Relaxed structures: Cu5Sn4 with Bi on 6 of 12 Sn sites

The cell and atoms relaxed within their starting symmetry. The learned potential PET-MAD chose the sites of any additives.

The crystal (Bi6Cu15Sn6), relaxed in r2SCAN:
{"group": "C2", "cell": {"a": 12.834, "b": 7.605, "c": 10.381, "beta": 90.37}, "sites": [["Bi", "2a", 0, 0.326, 0], ["Bi", "2b", 0, 0.347, 0.5], ["Bi", "4c", 0.1634, 0.2105, 0.755], ["Bi", "4c", 0.1693, 0.8561, 0.4799], ["Cu", "2a", 0, 0.6882, 0], ["Cu", "4c", 0.0041, 0.9822, 0.8733], ["Cu", "4c", 0.0065, 0.0049, 0.6283], ["Cu", "4c", 0.1658, 0.5592, 0.879], ["Cu", "4c", 0.1661, 0.5233, 0.1241], ["Cu", "4c", 0.1676, 0.5455, 0.6268], ["Cu", "4c", 0.17, 0.5068, 0.3708], ["Cu", "4c", 0.1716, 0.8496, 0.7534], ["Sn", "4c", 0.0076, 0.6672, 0.2627], ["Sn", "4c", 0.1505, 0.1763, 0.2463], ["Sn", "4c", 0.1784, 0.8716, 0.0174]]}
